Relaxed structures from a DFT study of these cases:
- the reaction OH* + Hacac → acac* + H2O (Hacac = acetylacetone (enol)) on β-Si3N4(0001) with 6.0 OH and 6.0 NH per nm²
- the reaction Hacac → acac* + H* (by O-H scission, opening one of the surface's Si-N bonds; Hacac = acetylacetone (enol)) on β-Si3N4(0001) with 6.0 OH and 6.0 NH per nm²
- acetylacetone (enol) adsorbed on β-Si3N4(0001) with 6.0 OH and 6.0 NH per nm²

They can include metastable forms and reference structures, such as a clean host or a free molecule. Learned potentials proposed many of the starting structures, and made any amorphous part.

A slab (C5H44N60O11Si45), relaxed in r2SCAN+rVV10 with the first 60 atoms held:
165
Lattice="13.1581 0 0 -6.5791 11.3953 0 0 0 30" pbc="T T F"
H 10.907 0.976 6
H 6.859 1.361 6
H 1.971 1.461 6
H 4.328 4.775 6
H 0.28 5.159 6
H 8.55 5.26 6
H -2.251 8.573 6
H 6.859 8.958 6
H 1.971 9.058 6
H 4.546 1.866 6.36
H -0.657 2.727 6.36
H 9.268 3.005 6.359
H -2.033 5.664 6.36
H 5.922 6.525 6.36
H 2.69 6.803 6.359
H 4.546 9.463 6.36
H -0.657 10.323 6.36
H -3.89 10.602 6.359
N 8.772 0 7.197
Si 10.487 0.212 7.197
Si 7.731 1.378 7.197
Si 1.52 2.207 7.197
N -0.203 2.392 7.197
N 4.609 2.426 7.197
N 8.752 2.779 7.197
N 2.193 3.798 7.197
Si 3.908 4.011 7.197
Si 1.152 5.177 7.197
Si 8.099 6.006 7.197
N -1.97 6.225 7.197
N 6.376 6.19 7.197
N 2.173 6.577 7.197
N -4.386 7.597 7.197
Si -2.672 7.809 7.197
Si 7.731 8.975 7.197
Si 1.52 9.804 7.197
N -0.203 9.989 7.197
N 4.609 10.023 7.197
N -4.406 10.375 7.197
N 4.386 0 8.649
N 10.985 1.02 8.649
N 1.97 1.372 8.649
N 6.782 1.406 8.649
Si 5.059 1.591 8.649
Si -1.152 2.42 8.649
Si 9.251 3.586 8.649
N -2.193 3.798 8.649
N 4.406 4.818 8.649
N 0.203 5.205 8.649
N 8.549 5.171 8.649
Si -1.52 5.39 8.649
Si 5.427 6.218 8.649
Si 2.672 7.384 8.649
N 4.386 7.597 8.649
N -2.173 8.617 8.649
N 1.97 8.969 8.649
N 6.782 9.003 8.649
Si 5.059 9.188 8.649
Si -1.152 10.017 8.649
Si -3.908 11.183 8.649
Si 10.493 0.194 10.098
Si 7.741 1.39 10.098
Si 1.502 2.207 10.095
N -0.223 2.395 10.099
N 4.614 2.413 10.099
N 8.766 2.791 10.098
N 2.188 3.796 10.118
Si 3.907 4 10.102
Si 1.16 5.189 10.097
Si 8.089 6.01 10.097
N -1.961 6.21 10.099
N 6.36 6.19 10.102
N 2.183 6.59 10.1
N -4.385 7.601 10.118
Si -2.665 7.797 10.099
Si 7.738 8.987 10.101
Si 1.504 9.805 10.1
N -0.221 9.995 10.101
N 4.614 10.002 10.102
N -4.392 10.385 10.097
N 2.193 11.394 10.122
N 1.936 1.367 11.543
N 6.8 1.428 11.549
N 8.561 5.191 11.539
N 10.993 0.99 11.55
Si 5.079 1.587 11.559
Si -1.17 2.401 11.559
Si 9.249 3.612 11.556
N 4.387 4.805 11.558
N 0.221 5.227 11.55
Si -1.501 5.386 11.562
Si 5.419 6.198 11.568
Si 2.666 7.402 11.563
N -2.156 8.589 11.553
N 1.935 8.971 11.555
N 6.8 9.024 11.556
Si 5.08 9.176 11.568
Si -1.164 10.004 11.564
Si -3.913 11.195 11.559
N 4.386 0 11.655
N -2.188 3.798 11.658
N 4.383 7.592 11.656
N 6.436 6.179 12.928
Si 10.467 0.218 13.019
Si 7.735 1.37 13.014
Si 1.525 2.207 13.003
N -0.177 2.416 12.966
N 4.56 2.439 12.96
N 8.766 2.737 12.958
Si 3.891 4.015 13.016
Si 1.155 5.15 13.012
Si 8.117 6.013 13.012
N -1.999 6.238 12.977
N 2.183 6.525 12.972
Si -2.682 7.815 13.017
Si 7.726 8.942 13.029
Si 1.53 9.818 13.021
N -0.174 10.026 12.976
N 4.563 10.036 12.971
N -4.392 10.32 12.964
N 2.183 3.783 13.14
N -4.376 7.593 13.149
N 8.767 0.003 13.156
H 4.119 1.817 13.637
H 9.529 2.659 13.629
H -0.477 3.139 13.62
H -2.486 5.617 13.625
H 2.949 6.447 13.639
H 4.115 9.412 13.64
H -3.613 10.229 13.617
H -0.489 10.729 13.645
H 5.948 6.305 13.807
H 1.859 0.405 14.186
H 11.85 1.404 14.217
H 6.048 2.042 14.22
H -0.559 5.745 14.232
H 1.859 8.027 14.226
O 10.938 1.085 14.32
O 2.022 1.359 14.305
O 6.754 1.38 14.319
H 8.417 4.249 14.27
O 4.378 4.874 14.321
O 0.18 5.119 14.326
O 8.64 5.191 14.325
O -2.229 8.675 14.331
H -1.326 9.023 14.261
O 2.044 8.976 14.323
H 6.043 9.588 14.261
O 6.786 8.972 14.357
H 4.425 4.283 15.105
H 4.861 1.137 15.875
O 4.688 0.162 16.03
O 4.354 2.691 16.018
H 1.86 3.902 16.212
H -3.502 9.527 16.345
C 3.355 2.519 16.772
C 3.658 0.102 16.854
C 2.486 3.696 17.087
C -3.309 10.121 17.242
C 3.011 1.236 17.278
H 3.099 4.58 17.266
H -2.474 9.637 17.754
H 2.159 1.136 17.933
H 1.834 3.515 17.939
H -4.185 10.118 17.885

A slab (C5H44N60O11Si45), relaxed in r2SCAN+rVV10 with the first 60 atoms held:
165
Lattice="13.1581 0 0 -6.5791 11.3953 0 0 0 30" pbc="T T F"
H 10.907 0.976 6
H 6.859 1.361 6
H 1.971 1.461 6
H 4.328 4.775 6
H 0.28 5.159 6
H 8.55 5.26 6
H -2.251 8.573 6
H 6.859 8.958 6
H 1.971 9.058 6
H 4.546 1.866 6.36
H -0.657 2.727 6.36
H 9.268 3.005 6.359
H -2.033 5.664 6.36
H 5.922 6.525 6.36
H 2.69 6.803 6.359
H 4.546 9.463 6.36
H -0.657 10.323 6.36
H -3.89 10.602 6.359
N 8.772 0 7.197
Si 10.487 0.212 7.197
Si 7.731 1.378 7.197
Si 1.52 2.207 7.197
N -0.203 2.392 7.197
N 4.609 2.426 7.197
N 8.752 2.779 7.197
N 2.193 3.798 7.197
Si 3.908 4.011 7.197
Si 1.152 5.177 7.197
Si 8.099 6.006 7.197
N -1.97 6.225 7.197
N 6.376 6.19 7.197
N 2.173 6.577 7.197
N -4.386 7.597 7.197
Si -2.672 7.809 7.197
Si 7.731 8.975 7.197
Si 1.52 9.804 7.197
N -0.203 9.989 7.197
N 4.609 10.023 7.197
N -4.406 10.375 7.197
N 4.386 0 8.649
N 10.985 1.02 8.649
N 1.97 1.372 8.649
N 6.782 1.406 8.649
Si 5.059 1.591 8.649
Si -1.152 2.42 8.649
Si 9.251 3.586 8.649
N -2.193 3.798 8.649
N 4.406 4.818 8.649
N 0.203 5.205 8.649
N 8.549 5.171 8.649
Si -1.52 5.39 8.649
Si 5.427 6.218 8.649
Si 2.672 7.384 8.649
N 4.386 7.597 8.649
N -2.173 8.617 8.649
N 1.97 8.969 8.649
N 6.782 9.003 8.649
Si 5.059 9.188 8.649
Si -1.152 10.017 8.649
Si -3.908 11.183 8.649
Si 10.495 0.198 10.096
Si 7.74 1.383 10.099
Si 1.505 2.209 10.101
N -0.221 2.4 10.099
N 4.618 2.413 10.1
N 8.763 2.788 10.102
N 2.19 3.798 10.12
Si 3.911 3.999 10.098
Si 1.159 5.188 10.098
Si 8.082 6.009 10.095
N -1.97 6.206 10.099
N 6.358 6.198 10.1
N 2.183 6.59 10.099
N -4.386 7.598 10.124
Si -2.665 7.797 10.099
Si 7.742 8.991 10.099
Si 1.506 9.805 10.097
N -0.219 9.992 10.099
N 4.617 10.005 10.102
N -4.391 10.39 10.102
N 2.198 11.392 10.113
N 11.001 0.995 11.547
N 6.804 1.401 11.549
N 4.39 4.815 11.54
N 0.214 5.227 11.548
N 8.519 5.173 11.545
N 1.943 8.971 11.547
N 1.94 1.377 11.553
Si 5.085 1.597 11.569
Si -1.161 2.408 11.564
Si 9.234 3.599 11.568
Si -1.506 5.382 11.561
Si 5.409 6.205 11.561
Si 2.665 7.401 11.562
N -2.16 8.593 11.55
N 6.803 9.027 11.553
Si 5.082 9.184 11.565
Si -1.163 10.008 11.562
Si -3.906 11.209 11.565
N 4.392 0.004 11.659
N 10.956 3.795 11.669
N 4.386 7.601 11.665
N 4.582 2.487 12.929
Si 10.475 0.218 13.007
Si 7.716 1.346 13.025
Si 1.549 2.218 13.027
N -0.165 2.424 12.969
N 8.739 2.733 12.988
Si 3.885 4.027 13.011
Si 1.145 5.161 13.017
Si 8.115 6.021 13.005
N -2.017 6.24 12.967
N 6.413 6.217 12.966
N 2.171 6.538 12.971
Si -2.686 7.82 13.014
Si 7.737 8.963 13.017
Si 1.54 9.814 13.011
N -0.166 10.016 12.972
N 4.582 10.04 12.978
N -4.392 10.332 12.969
N 2.185 3.808 13.149
N 2.206 11.39 13.12
N -4.384 7.6 13.153
H 9.534 2.62 13.617
H -0.465 3.147 13.624
H -2.497 5.619 13.619
H 2.945 6.433 13.626
H 6.105 6.914 13.645
H 4.1 9.419 13.629
H -3.626 10.255 13.636
H -0.474 10.725 13.638
H 4.551 1.936 13.779
H 11.845 1.427 14.206
H 8.458 4.234 14.199
H 5.244 5.234 14.224
H -0.578 5.764 14.215
H 1.883 8.035 14.233
H -1.309 8.999 14.236
H 6.025 9.553 14.241
H 1.848 0.437 14.252
O 10.933 1.098 14.311
O 6.721 1.232 14.301
O 2.02 1.386 14.345
O 4.333 4.908 14.313
O 0.155 5.134 14.317
O 8.667 5.18 14.292
O -2.221 8.676 14.326
O 6.766 8.93 14.331
O 2.063 8.986 14.319
H 6.684 1.963 14.972
O 6.782 3.196 16.044
H 9.281 1.889 16.127
H 6.268 4.662 16.091
O 6.408 5.64 16.324
H 8.235 7.567 16.497
C 7.808 3.28 16.791
C 8.644 2.058 17.003
C 7.508 5.674 17.038
H 8.007 1.179 17.106
C 8.189 4.517 17.358
C 7.955 7.035 17.412
H 9.294 2.159 17.87
H 7.132 7.592 17.861
H 9.082 4.579 17.962
H 8.806 7.008 18.088

A slab (C5H44N60O11Si45), relaxed in r2SCAN+rVV10 with the first 60 atoms held:
165
Lattice="13.1581 0 0 -6.5791 11.3953 0 0 0 30" pbc="T T F"
H 10.907 0.976 6
H 6.859 1.361 6
H 1.971 1.461 6
H 4.328 4.775 6
H 0.28 5.159 6
H 8.55 5.26 6
H -2.251 8.573 6
H 6.859 8.958 6
H 1.971 9.058 6
H 4.546 1.866 6.36
H -0.657 2.727 6.36
H 9.268 3.005 6.359
H -2.033 5.664 6.36
H 5.922 6.525 6.36
H 2.69 6.803 6.359
H 4.546 9.463 6.36
H -0.657 10.323 6.36
H -3.89 10.602 6.359
N 8.772 0 7.197
Si 10.487 0.212 7.197
Si 7.731 1.378 7.197
Si 1.52 2.207 7.197
N -0.203 2.392 7.197
N 4.609 2.426 7.197
N 8.752 2.779 7.197
N 2.193 3.798 7.197
Si 3.908 4.011 7.197
Si 1.152 5.177 7.197
Si 8.099 6.006 7.197
N -1.97 6.225 7.197
N 6.376 6.19 7.197
N 2.173 6.577 7.197
N -4.386 7.597 7.197
Si -2.672 7.809 7.197
Si 7.731 8.975 7.197
Si 1.52 9.804 7.197
N -0.203 9.989 7.197
N 4.609 10.023 7.197
N -4.406 10.375 7.197
N 4.386 0 8.649
N 10.985 1.02 8.649
N 1.97 1.372 8.649
N 6.782 1.406 8.649
Si 5.059 1.591 8.649
Si -1.152 2.42 8.649
Si 9.251 3.586 8.649
N -2.193 3.798 8.649
N 4.406 4.818 8.649
N 0.203 5.205 8.649
N 8.549 5.171 8.649
Si -1.52 5.39 8.649
Si 5.427 6.218 8.649
Si 2.672 7.384 8.649
N 4.386 7.597 8.649
N -2.173 8.617 8.649
N 1.97 8.969 8.649
N 6.782 9.003 8.649
Si 5.059 9.188 8.649
Si -1.152 10.017 8.649
Si -3.908 11.183 8.649
N 8.772 0.001 10.12
Si 10.492 0.199 10.098
Si 7.739 1.391 10.098
Si 1.506 2.209 10.099
N -0.22 2.397 10.1
N 4.613 2.406 10.102
N 8.767 2.79 10.098
N 2.193 3.798 10.12
Si 3.914 3.995 10.098
Si 1.162 5.19 10.097
Si 8.083 6.008 10.097
N -1.966 6.209 10.1
N 6.357 6.194 10.1
N 2.187 6.59 10.1
N 8.77 7.597 10.114
Si -2.669 7.798 10.1
Si 7.74 8.988 10.098
Si 1.504 9.806 10.098
N -0.222 9.99 10.101
N 4.614 10.006 10.099
N -4.394 10.389 10.101
N 10.996 0.996 11.55
N 6.799 1.429 11.548
N 0.22 5.227 11.548
N 8.521 5.172 11.546
N 1.96 8.98 11.544
N 6.799 9.025 11.548
N 1.944 1.375 11.552
Si 5.078 1.58 11.565
Si -1.166 2.407 11.561
Si 9.246 3.604 11.559
N 4.417 4.79 11.55
Si -1.5 5.39 11.563
Si 5.414 6.202 11.564
Si 2.667 7.407 11.562
N -2.175 8.593 11.553
Si 5.08 9.184 11.563
Si -1.162 9.995 11.571
Si -3.913 11.198 11.568
N -2.192 3.802 11.662
N 4.388 7.596 11.664
N -2.193 11.391 11.664
N -0.152 9.988 12.949
Si 10.472 0.222 13.016
Si 7.73 1.356 13.013
Si 1.532 2.219 13.012
N -0.171 2.419 12.97
N 4.567 2.44 12.971
N 8.764 2.729 12.961
Si 3.89 4.016 13.015
Si 1.154 5.161 13.013
Si 8.113 6.013 13.012
N -2.002 6.246 12.976
N 6.407 6.209 12.973
N 2.178 6.535 12.966
Si -2.691 7.819 13.021
Si 7.732 8.955 13.015
Si 1.539 9.812 13.015
N 4.571 10.042 12.97
N -4.407 10.333 12.972
N 2.192 3.801 13.139
N 8.766 7.591 13.125
N 8.776 0.001 13.153
H 4.109 1.815 13.635
H 9.536 2.635 13.621
H -0.471 3.14 13.627
H -2.477 5.625 13.632
H 2.945 6.45 13.633
H 6.11 6.934 13.628
H 4.096 9.42 13.625
H -3.66 10.274 13.665
H -0.529 10.497 13.745
H 11.845 1.406 14.239
H 6.032 1.986 14.245
H 8.457 4.228 14.223
H 5.263 5.199 14.238
H -0.559 5.752 14.234
H 6.021 9.547 14.24
O 10.931 1.088 14.324
O 2.059 1.438 14.341
O 6.771 1.363 14.33
O 4.349 4.878 14.325
O 0.174 5.12 14.319
O 8.64 5.178 14.312
H 1.868 8.049 14.269
O 6.747 8.906 14.316
O 2.096 8.99 14.314
H 1.905 0.483 14.365
O -2.32 8.664 14.358
H -1.407 8.843 14.615
H -2.16 10.494 15.936
O -0.665 10.108 15.952
H 8.343 0.207 16.182
O -2.924 11.131 16.158
H 2.806 2.202 16.542
C -0.194 11.012 16.691
C 4.201 0.663 16.923
H 1.672 10.018 16.941
C 1.273 11.029 16.975
C 5.541 0.631 17.228
C 3.263 1.706 17.401
H 8.077 0.113 17.927
H 5.959 1.404 17.857
H 2.451 1.238 17.963
H 3.767 2.438 18.027

A slab (C5H44N60O11Si45), relaxed in r2SCAN+rVV10 with the first 60 atoms held:
165
Lattice="13.1581 0 0 -6.5791 11.3953 0 0 0 30" pbc="T T F"
H 10.907 0.976 6
H 6.859 1.361 6
H 1.971 1.461 6
H 4.328 4.775 6
H 0.28 5.159 6
H 8.55 5.26 6
H -2.251 8.573 6
H 6.859 8.958 6
H 1.971 9.058 6
H 4.546 1.866 6.36
H -0.657 2.727 6.36
H 9.268 3.005 6.359
H -2.033 5.664 6.36
H 5.922 6.525 6.36
H 2.69 6.803 6.359
H 4.546 9.463 6.36
H -0.657 10.323 6.36
H -3.89 10.602 6.359
N 8.772 0 7.197
Si 10.487 0.212 7.197
Si 7.731 1.378 7.197
Si 1.52 2.207 7.197
N -0.203 2.392 7.197
N 4.609 2.426 7.197
N 8.752 2.779 7.197
N 2.193 3.798 7.197
Si 3.908 4.011 7.197
Si 1.152 5.177 7.197
Si 8.099 6.006 7.197
N -1.97 6.225 7.197
N 6.376 6.19 7.197
N 2.173 6.577 7.197
N -4.386 7.597 7.197
Si -2.672 7.809 7.197
Si 7.731 8.975 7.197
Si 1.52 9.804 7.197
N -0.203 9.989 7.197
N 4.609 10.023 7.197
N -4.406 10.375 7.197
N 4.386 0 8.649
N 10.985 1.02 8.649
N 1.97 1.372 8.649
N 6.782 1.406 8.649
Si 5.059 1.591 8.649
Si -1.152 2.42 8.649
Si 9.251 3.586 8.649
N -2.193 3.798 8.649
N 4.406 4.818 8.649
N 0.203 5.205 8.649
N 8.549 5.171 8.649
Si -1.52 5.39 8.649
Si 5.427 6.218 8.649
Si 2.672 7.384 8.649
N 4.386 7.597 8.649
N -2.173 8.617 8.649
N 1.97 8.969 8.649
N 6.782 9.003 8.649
Si 5.059 9.188 8.649
Si -1.152 10.017 8.649
Si -3.908 11.183 8.649
Si 10.492 0.198 10.097
Si 7.739 1.387 10.1
Si 1.504 2.209 10.098
N -0.221 2.4 10.098
N 4.617 2.409 10.102
N 8.764 2.79 10.1
N 2.192 3.797 10.12
Si 3.913 3.996 10.098
Si 1.161 5.188 10.098
Si 8.082 6.009 10.097
N -1.967 6.208 10.1
N 6.357 6.196 10.1
N 2.185 6.59 10.099
N -4.386 7.598 10.119
Si -2.666 7.797 10.098
Si 7.741 8.989 10.098
Si 1.505 9.806 10.098
N -0.221 9.993 10.101
N 4.615 10.005 10.1
N -4.391 10.389 10.101
N 2.195 11.394 10.114
N 10.999 0.995 11.546
N 1.941 1.375 11.55
N 4.401 4.803 11.545
N 0.218 5.227 11.549
N 8.52 5.175 11.549
N 1.944 8.973 11.547
N 6.8 9.026 11.55
N 6.804 1.417 11.553
Si 5.083 1.592 11.572
Si -1.166 2.408 11.559
Si 9.24 3.604 11.563
Si -1.502 5.385 11.561
Si 5.41 6.203 11.563
Si 2.663 7.403 11.562
N -2.164 8.593 11.55
Si 5.08 9.184 11.564
Si -1.161 10.004 11.568
Si -3.908 11.205 11.565
N 4.39 0.001 11.666
N 10.961 3.799 11.661
N 4.385 7.599 11.664
Si 10.475 0.221 13.011
Si 7.733 1.356 13.02
Si 1.537 2.218 13.015
N -0.169 2.43 12.961
N 4.583 2.47 12.952
N 8.751 2.739 12.975
Si 3.89 4.022 13.014
Si 1.15 5.158 13.016
Si 8.111 6.016 13.013
N -2.009 6.241 12.97
N 6.41 6.216 12.967
N 2.173 6.535 12.969
Si -2.689 7.816 13.011
Si 7.733 8.957 13.015
Si 1.539 9.815 13.014
N -0.164 10.005 12.972
N 4.578 10.041 12.973
N -4.398 10.332 12.971
N 8.771 7.595 13.14
N 2.202 11.392 13.124
N 2.19 3.8 13.153
H 9.526 2.639 13.631
H -0.473 3.146 13.62
H -2.483 5.621 13.626
H 2.948 6.437 13.626
H 6.099 6.921 13.635
H 4.099 9.422 13.628
H -3.63 10.246 13.636
H 4.325 1.889 13.747
H -0.485 10.681 13.665
H 1.842 0.423 14.23
H 11.849 1.415 14.217
H 8.456 4.236 14.234
H -0.563 5.76 14.233
H 1.878 8.039 14.244
H 6.023 9.554 14.237
O 10.936 1.096 14.311
O 2.003 1.376 14.329
O 4.322 4.912 14.317
O 0.168 5.126 14.322
H 5.251 5.185 14.279
O 8.638 5.187 14.319
O -2.272 8.668 14.337
O 6.757 8.923 14.324
O 2.075 8.987 14.316
O 6.819 1.254 14.358
H -1.364 9.004 14.355
H 6.185 1.941 14.598
O 4.703 1.838 15.938
H 5.255 0.379 15.973
O -1.415 10.795 16.228
H 3.1 3.738 16.268
C 3.672 1.721 16.649
H -3.004 8.706 16.644
H 1.778 2.694 16.868
C 2.84 2.928 16.946
C -2.514 10.734 16.962
C 3.306 0.457 17.2
C -2.834 9.384 17.484
H 2.414 0.372 17.805
H 3.033 3.249 17.974
H -1.979 8.995 18.041
H -3.712 9.404 18.125

A slab (C5H44N60O11Si45), relaxed in r2SCAN+rVV10 with the first 60 atoms held:
165
Lattice="13.1581 0 0 -6.5791 11.3953 0 0 0 30" pbc="T T F"
H 10.907 0.976 6
H 6.859 1.361 6
H 1.971 1.461 6
H 4.328 4.775 6
H 0.28 5.159 6
H 8.55 5.26 6
H -2.251 8.573 6
H 6.859 8.958 6
H 1.971 9.058 6
H 4.546 1.866 6.36
H -0.657 2.727 6.36
H 9.268 3.005 6.359
H -2.033 5.664 6.36
H 5.922 6.525 6.36
H 2.69 6.803 6.359
H 4.546 9.463 6.36
H -0.657 10.323 6.36
H -3.89 10.602 6.359
N 8.772 0 7.197
Si 10.487 0.212 7.197
Si 7.731 1.378 7.197
Si 1.52 2.207 7.197
N -0.203 2.392 7.197
N 4.609 2.426 7.197
N 8.752 2.779 7.197
N 2.193 3.798 7.197
Si 3.908 4.011 7.197
Si 1.152 5.177 7.197
Si 8.099 6.006 7.197
N -1.97 6.225 7.197
N 6.376 6.19 7.197
N 2.173 6.577 7.197
N -4.386 7.597 7.197
Si -2.672 7.809 7.197
Si 7.731 8.975 7.197
Si 1.52 9.804 7.197
N -0.203 9.989 7.197
N 4.609 10.023 7.197
N -4.406 10.375 7.197
N 4.386 0 8.649
N 10.985 1.02 8.649
N 1.97 1.372 8.649
N 6.782 1.406 8.649
Si 5.059 1.591 8.649
Si -1.152 2.42 8.649
Si 9.251 3.586 8.649
N -2.193 3.798 8.649
N 4.406 4.818 8.649
N 0.203 5.205 8.649
N 8.549 5.171 8.649
Si -1.52 5.39 8.649
Si 5.427 6.218 8.649
Si 2.672 7.384 8.649
N 4.386 7.597 8.649
N -2.173 8.617 8.649
N 1.97 8.969 8.649
N 6.782 9.003 8.649
Si 5.059 9.188 8.649
Si -1.152 10.017 8.649
Si -3.908 11.183 8.649
Si 10.495 0.198 10.099
Si 7.743 1.382 10.098
Si 1.501 2.207 10.099
N -0.223 2.397 10.102
N 4.613 2.414 10.097
N 8.758 2.792 10.102
N 2.186 3.796 10.122
Si 3.907 4 10.091
Si 1.157 5.19 10.099
Si 8.088 6.01 10.102
N -1.968 6.207 10.101
N 6.361 6.197 10.1
N 2.182 6.59 10.098
N -4.385 7.601 10.118
Si -2.665 7.797 10.098
Si 7.74 8.99 10.099
Si 1.506 9.805 10.097
N -0.219 9.989 10.098
N 4.617 10.006 10.1
N -4.392 10.391 10.104
N 2.2 11.39 10.111
N 6.804 1.376 11.542
N 4.373 4.832 11.524
N 1.939 8.968 11.547
N 11.001 0.991 11.55
N 1.945 1.375 11.556
Si 5.092 1.595 11.557
Si -1.171 2.405 11.566
Si 9.226 3.6 11.575
N 0.213 5.227 11.552
N 8.533 5.186 11.556
Si -1.511 5.379 11.563
Si 5.409 6.209 11.557
Si 2.666 7.403 11.559
N -2.16 8.591 11.552
N 6.801 9.034 11.553
Si 5.079 9.191 11.566
Si -1.16 10.006 11.563
Si -3.902 11.204 11.566
N 4.392 0.002 11.658
N 10.956 3.794 11.669
N 4.386 7.605 11.664
N 4.605 2.507 12.905
Si 10.464 0.23 13.02
Si 7.719 1.347 13.022
Si 1.547 2.226 13.011
N -0.16 2.422 12.967
N 8.713 2.725 12.95
Si 3.891 4.037 12.989
Si 1.146 5.165 13.014
Si 8.108 6.01 13.027
N -2.017 6.234 12.977
N 6.405 6.212 12.968
N 2.174 6.537 12.969
Si -2.69 7.815 13.014
Si 7.734 8.96 13.017
Si 1.537 9.809 13.015
N -0.17 10.01 12.977
N 4.573 10.045 12.975
N -4.395 10.345 12.987
N -4.386 7.601 13.135
N 2.196 11.382 13.128
N 2.19 3.806 13.163
H -0.474 3.13 13.629
H -2.483 5.609 13.635
H 2.957 6.426 13.615
H 6.09 6.923 13.627
H 4.09 9.423 13.624
H -3.601 10.212 13.616
H -0.474 10.726 13.637
H 9.328 2.853 13.747
H 4.795 2.046 13.785
H 1.901 0.414 14.191
H 11.852 1.392 14.234
H -0.566 5.757 14.237
H 1.881 8.017 14.211
H -1.313 9.008 14.218
H 6.007 9.547 14.214
O 10.94 1.076 14.331
O 6.729 1.254 14.31
O 2.01 1.375 14.35
O 4.309 4.94 14.287
O 0.173 5.133 14.33
H 5.252 5.168 14.253
O -2.226 8.684 14.318
O 6.749 8.926 14.322
O 2.058 8.968 14.316
O 8.619 5.218 14.355
H 8.026 4.533 14.732
H 6.589 2.066 14.848
H 3.3 1.901 15.399
O 6.714 3.589 15.616
O 4.154 2.257 15.755
H 1.941 3.667 16.44
C 6.256 4.149 16.636
C 3.958 3.126 16.731
H 6.864 6.187 16.726
H 8.134 5.047 17.137
C 2.561 3.237 17.234
C 4.971 3.905 17.218
C 7.072 5.253 17.258
H 2.152 2.251 17.466
H 2.496 3.877 18.109
H 4.71 4.531 18.059
H 6.829 5.403 18.308

A slab (C5H44N60O11Si45), relaxed in r2SCAN+rVV10 with the first 60 atoms held:
165
Lattice="13.1581 0 0 -6.5791 11.3953 0 0 0 30" pbc="T T F"
H 10.907 0.976 6
H 6.859 1.361 6
H 1.971 1.461 6
H 4.328 4.775 6
H 0.28 5.159 6
H 8.55 5.26 6
H -2.251 8.573 6
H 6.859 8.958 6
H 1.971 9.058 6
H 4.546 1.866 6.36
H -0.657 2.727 6.36
H 9.268 3.005 6.359
H -2.033 5.664 6.36
H 5.922 6.525 6.36
H 2.69 6.803 6.359
H 4.546 9.463 6.36
H -0.657 10.323 6.36
H -3.89 10.602 6.359
N 8.772 0 7.197
Si 10.487 0.212 7.197
Si 7.731 1.378 7.197
Si 1.52 2.207 7.197
N -0.203 2.392 7.197
N 4.609 2.426 7.197
N 8.752 2.779 7.197
N 2.193 3.798 7.197
Si 3.908 4.011 7.197
Si 1.152 5.177 7.197
Si 8.099 6.006 7.197
N -1.97 6.225 7.197
N 6.376 6.19 7.197
N 2.173 6.577 7.197
N -4.386 7.597 7.197
Si -2.672 7.809 7.197
Si 7.731 8.975 7.197
Si 1.52 9.804 7.197
N -0.203 9.989 7.197
N 4.609 10.023 7.197
N -4.406 10.375 7.197
N 4.386 0 8.649
N 10.985 1.02 8.649
N 1.97 1.372 8.649
N 6.782 1.406 8.649
Si 5.059 1.591 8.649
Si -1.152 2.42 8.649
Si 9.251 3.586 8.649
N -2.193 3.798 8.649
N 4.406 4.818 8.649
N 0.203 5.205 8.649
N 8.549 5.171 8.649
Si -1.52 5.39 8.649
Si 5.427 6.218 8.649
Si 2.672 7.384 8.649
N 4.386 7.597 8.649
N -2.173 8.617 8.649
N 1.97 8.969 8.649
N 6.782 9.003 8.649
Si 5.059 9.188 8.649
Si -1.152 10.017 8.649
Si -3.908 11.183 8.649
Si 10.493 0.195 10.098
Si 7.741 1.39 10.098
Si 1.502 2.207 10.095
N -0.222 2.395 10.099
N 4.614 2.413 10.099
N 8.766 2.791 10.098
N 2.188 3.796 10.118
Si 3.908 4.001 10.102
Si 1.16 5.189 10.097
Si 8.089 6.01 10.097
N -1.961 6.21 10.099
N 6.36 6.191 10.102
N 2.183 6.591 10.1
N -4.385 7.601 10.118
Si -2.665 7.797 10.099
Si 7.738 8.987 10.101
Si 1.504 9.805 10.1
N -0.221 9.995 10.101
N 4.615 10.002 10.102
N -4.392 10.385 10.097
N 2.193 11.394 10.122
N 1.936 1.367 11.542
N 6.8 1.428 11.548
N 0.22 5.228 11.55
N 8.561 5.191 11.539
N 10.993 0.99 11.55
Si 5.078 1.587 11.559
Si -1.17 2.401 11.559
Si 9.249 3.612 11.556
N 4.387 4.805 11.558
Si -1.501 5.385 11.561
Si 5.419 6.199 11.568
Si 2.666 7.403 11.563
N -2.155 8.589 11.553
N 1.936 8.971 11.555
N 6.8 9.024 11.556
Si 5.08 9.177 11.568
Si -1.164 10.004 11.564
Si -3.913 11.195 11.559
N 4.385 0 11.656
N -2.188 3.797 11.657
N 4.383 7.593 11.657
N 6.436 6.18 12.928
Si 10.467 0.218 13.019
Si 7.735 1.37 13.014
Si 1.525 2.206 13.002
N -0.177 2.415 12.966
N 4.56 2.44 12.959
N 8.766 2.738 12.958
Si 3.891 4.015 13.016
Si 1.154 5.15 13.011
Si 8.117 6.013 13.012
N -2.002 6.236 12.977
N 2.183 6.524 12.972
Si -2.682 7.814 13.017
Si 7.727 8.942 13.029
Si 1.53 9.819 13.021
N -0.173 10.028 12.975
N 4.564 10.038 12.971
N -4.392 10.32 12.963
N 2.183 3.783 13.14
N -4.376 7.593 13.148
N 8.768 0.004 13.156
H 4.122 1.819 13.639
H 9.529 2.659 13.628
H -0.476 3.137 13.62
H -2.49 5.615 13.623
H 2.948 6.447 13.64
H 4.117 9.413 13.642
H -3.614 10.23 13.617
H -0.489 10.73 13.645
H 5.949 6.311 13.806
H 1.857 0.406 14.189
H 11.85 1.403 14.222
H 6.05 2.043 14.223
H -0.562 5.744 14.228
H 1.857 8.029 14.23
O 10.937 1.085 14.321
O 2.023 1.359 14.305
O 6.755 1.379 14.319
H 8.417 4.249 14.268
O 4.377 4.875 14.322
O 0.178 5.119 14.324
O 8.639 5.191 14.325
O -2.229 8.674 14.332
H -1.325 9.021 14.264
O 2.044 8.978 14.324
H 6.047 9.588 14.266
O 6.787 8.969 14.358
H 4.425 4.285 15.105
H 4.871 1.132 15.887
O 4.71 0.156 16.046
O 4.344 2.68 16.017
H 1.942 3.953 16.128
H -3.476 9.507 16.367
C 3.339 2.499 16.761
C 3.677 0.087 16.866
C 2.45 3.666 17.055
C 3.01 1.216 17.276
C -3.274 10.104 17.261
H 3.051 4.521 17.37
H 1.698 3.442 17.808
H -2.428 9.628 17.761
H 2.154 1.107 17.924
H -4.141 10.095 17.915
